Relaxed structures: Pnnm RuSb2(110) on P-4m2 AlInP2(112) [zincblende (110)]

3 cells of RuSb2(110) on 2 of AlInP2(112), with [1-11] along [20-1]; the film is strained by +3.1% and +2.2% in the plane and −0.9% along its normal. The learned potential PET-MAD placed the film on the substrate, for up to three pairs of terminations. DFT then relaxed up to 6 Å on each side of the interface, with the rest of the substrate held and the rest of the film rigid, and the same atoms of each slab alone.

The interface (18 Al, 18 In, 36 P, 30 Ru and 60 Sb atoms), relaxed in r2SCAN+rVV10:
162
Lattice="5.6563 8.0216 0 -5.6563 8.0216 0 0 0 53.76" pbc="T T F"
P -1.476 5.844 7.421
P -1.476 13.866 7.421
P -1.676 10.062 7.583
P 3.98 10.062 7.583
Al -0.423 3.911 8.146
In -0.392 7.989 8.1
In 5.264 7.989 8.1
Al -0.423 11.933 8.146
P 1.394 3.85 9.622
In -2.831 5.938 9.596
In 2.826 5.938 9.596
Al -2.841 9.967 9.644
Al 2.815 9.967 9.644
P 1.394 11.872 9.622
P -4.234 8.043 9.815
P 1.422 8.043 9.815
P -1.431 9.877 11.597
P 4.225 9.877 11.597
In -0.025 3.963 11.74
Al -0.015 7.956 11.731
In -0.025 11.985 11.74
Al -0.015 15.978 11.731
P -1.457 6.053 11.767
P 4.2 6.053 11.767
P -4.242 7.875 13.622
P 1.414 7.875 13.622
Al -2.828 5.96 13.712
Al 2.828 5.96 13.712
In -2.828 9.971 13.712
In 2.828 9.971 13.712
P 1.414 4.045 13.802
P 1.414 12.067 13.802
P -1.414 5.881 15.627
P -1.414 13.903 15.627
Al 0 3.966 15.717
In 0 7.977 15.717
Al 0 11.988 15.717
In 0 15.998 15.717
P -1.414 2.051 15.807
P -1.414 10.073 15.807
P 1.414 3.887 17.632
P 1.414 11.908 17.632
In -2.828 5.983 17.722
In 2.828 5.983 17.722
Al -2.828 9.993 17.722
Al 2.828 9.993 17.722
P -4.242 8.079 17.812
P 1.414 8.079 17.812
In -0.092 4.019 19.604
P -1.419 9.953 19.574
Al -0.049 8.045 19.669
P 4.252 9.91 19.7
In 0.087 11.99 19.8
P -1.394 14.053 19.846
Al 0.013 15.985 19.801
P -1.445 6.128 19.872
P 1.574 8.067 21.346
In -2.998 9.947 21.529
Al 2.658 6.033 21.619
P 1.297 4.068 21.661
P -4.304 7.815 21.825
Al -2.761 6.016 21.883
P 1.504 12.115 21.936
In 3.183 10.038 22.043
P -1.223 10.309 23.265
Al -0.134 3.863 23.545
In 0.824 8.864 23.567
Al -0.233 12.409 23.584
P 3.625 6.017 23.778
P -1.913 5.386 24.105
P -1.005 1.853 24.307
In -4.944 7.908 24.408
Sb 2.052 4.372 25.036
Sb -0.157 6.828 25.141
Sb -2.387 9.318 25.24
Sb 1.495 9.931 26.184
Sb -0.229 12.575 26.246
Sb 3.465 7.216 26.335
Ru 4.063 9.729 26.798
Ru 2.304 12.441 27.032
Ru 0.344 15.125 27.001
Ru 1.313 5.822 27.073
Ru -0.658 8.487 27.09
Ru -2.464 11.197 27.056
Sb 1.013 1.614 27.706
Sb -0.794 4.235 27.696
Sb -2.742 6.927 27.757
Sb 0.821 7.513 29.046
Sb -1.05 10.181 29.043
Sb 2.73 4.822 29.062
Sb 3.236 9.172 29.337
Sb 1.364 11.84 29.362
Sb -0.532 14.518 29.386
Sb 1.106 1.65 30.633
Sb -0.779 4.324 30.633
Sb -2.664 6.997 30.633
Ru 1.811 4.15 31.396
Ru -0.075 6.824 31.396
Ru 4.639 8.159 31.396
Ru -1.96 9.497 31.396
Ru 2.753 10.832 31.396
Ru 0.868 13.506 31.396
Sb 2.515 6.643 32.154
Sb 0.63 9.317 32.154
Sb -1.256 11.991 32.154
Sb 4.173 9.845 33.417
Sb 2.288 12.518 33.417
Sb 0.402 15.192 33.417
Sb 0.897 3.487 33.784
Sb -0.988 6.161 33.784
Sb -2.873 8.835 33.784
Sb 2.554 6.687 35.044
Sb 0.669 9.361 35.044
Sb -1.217 12.035 35.044
Ru 0.43 5.174 35.808
Ru -1.455 7.848 35.808
Ru 3.259 9.187 35.807
Ru -3.341 10.522 35.808
Ru 1.373 11.861 35.807
Ru -0.512 14.535 35.807
Sb 0.192 0.985 36.565
Sb -1.693 3.659 36.565
Sb -3.579 6.333 36.565
Sb 1.85 4.187 37.828
Sb -0.035 6.861 37.828
Sb -1.92 9.534 37.828
Sb 2.345 8.525 38.196
Sb 0.46 11.199 38.196
Sb -1.425 13.873 38.196
Sb 0.231 1.029 39.456
Sb -1.654 3.703 39.456
Sb -3.539 6.377 39.456
Ru 0.936 3.529 40.218
Ru -0.949 6.203 40.218
Ru 3.764 7.538 40.219
Ru -2.835 8.877 40.218
Ru 1.878 10.212 40.219
Ru -0.007 12.886 40.219
Sb 1.64 6.022 40.976
Sb -0.245 8.696 40.976
Sb -2.131 11.37 40.976
Sb 3.341 9.239 42.225
Sb 1.456 11.913 42.225
Sb -0.429 14.587 42.225
Sb 0.045 2.889 42.618
Sb -1.84 5.563 42.618
Sb -3.726 8.237 42.618
Sb 1.704 6.068 43.871
Sb -0.182 8.742 43.871
Sb -2.067 11.416 43.871
Ru 2.48 8.631 44.591
Ru 0.594 11.305 44.591
Ru -1.291 13.979 44.591
Ru -0.461 4.532 44.687
Ru -2.346 7.206 44.687
Ru -4.231 9.88 44.687
Sb 5.001 8.405 45.308
Sb 3.116 11.078 45.308
Sb 1.23 13.752 45.308
Sb 1.511 3.919 46.37
Sb -0.374 6.593 46.37
Sb -2.26 9.267 46.37

The strained slab of Pnnm RuSb2(110) alone (30 Ru and 60 Sb atoms), relaxed in r2SCAN+rVV10:
90
Lattice="5.6563 8.0216 0 -5.6563 8.0216 0 0 0 35.84" pbc="T T F"
Sb 2.647 4.733 7.275
Sb -0.825 6.203 7.804
Sb -2.735 9.152 7.807
Sb 1.448 9.948 8.608
Sb 3.349 7.341 8.689
Sb -0.208 12.824 8.815
Ru 1.3 5.816 9.336
Ru -0.637 8.469 9.259
Ru 3.974 9.778 9.434
Ru -2.394 11.222 9.365
Ru 2.355 12.233 9.354
Ru 0.126 15.4 9.415
Sb -2.918 6.852 10.039
Sb 0.987 1.737 10.085
Sb -0.808 4.201 10.107
Sb 0.772 7.477 11.318
Sb -1.042 10.134 11.333
Sb 2.692 4.819 11.361
Sb 1.347 11.822 11.707
Sb -0.589 14.546 11.73
Sb 3.154 9.152 11.752
Sb 1.103 1.674 12.975
Sb -0.783 4.348 12.975
Sb -2.668 7.022 12.975
Ru 1.807 4.174 13.737
Ru -0.078 6.848 13.737
Ru 4.635 8.183 13.738
Ru -1.964 9.522 13.737
Ru 2.749 10.857 13.738
Ru 0.864 13.53 13.738
Sb 2.511 6.667 14.495
Sb 0.626 9.341 14.495
Sb -1.26 12.015 14.495
Sb 4.169 9.869 15.758
Sb 2.284 12.543 15.758
Sb 0.399 15.217 15.758
Sb 0.894 3.512 16.126
Sb -0.992 6.186 16.126
Sb -2.877 8.86 16.126
Sb 2.551 6.712 17.386
Sb 0.665 9.386 17.386
Sb -1.22 12.059 17.386
Ru 0.427 5.199 18.149
Ru -1.459 7.873 18.149
Ru 3.255 9.211 18.148
Ru -3.344 10.546 18.149
Ru 1.37 11.885 18.148
Ru -0.516 14.559 18.148
Sb 0.188 1.009 18.906
Sb -1.697 3.683 18.906
Sb -3.583 6.357 18.906
Sb 1.847 4.211 20.169
Sb -0.039 6.885 20.169
Sb -1.924 9.559 20.169
Sb 2.342 8.549 20.537
Sb 0.456 11.223 20.537
Sb -1.429 13.897 20.537
Sb 0.228 1.054 21.797
Sb -1.658 3.728 21.797
Sb -3.543 6.402 21.797
Ru 0.932 3.554 22.56
Ru -0.953 6.227 22.56
Ru 3.76 7.562 22.56
Ru -2.839 8.901 22.56
Ru 1.875 10.236 22.56
Ru -0.011 12.91 22.56
Sb 1.636 6.047 23.317
Sb -0.249 8.721 23.317
Sb -2.134 11.395 23.317
Sb 3.338 9.263 24.566
Sb 1.452 11.937 24.566
Sb -0.433 14.611 24.566
Sb 0.041 2.914 24.96
Sb -1.844 5.588 24.96
Sb -3.73 8.262 24.96
Sb 1.7 6.092 26.213
Sb -0.185 8.766 26.213
Sb -2.071 11.44 26.213
Ru 2.476 8.655 26.933
Ru 0.591 11.329 26.933
Ru -1.295 14.003 26.933
Ru -0.464 4.557 27.029
Ru -2.35 7.231 27.029
Ru -4.235 9.904 27.029
Sb 4.998 8.429 27.65
Sb 3.112 11.103 27.65
Sb 1.227 13.777 27.65
Sb 1.507 3.943 28.712
Sb -0.378 6.617 28.712
Sb -2.264 9.291 28.712
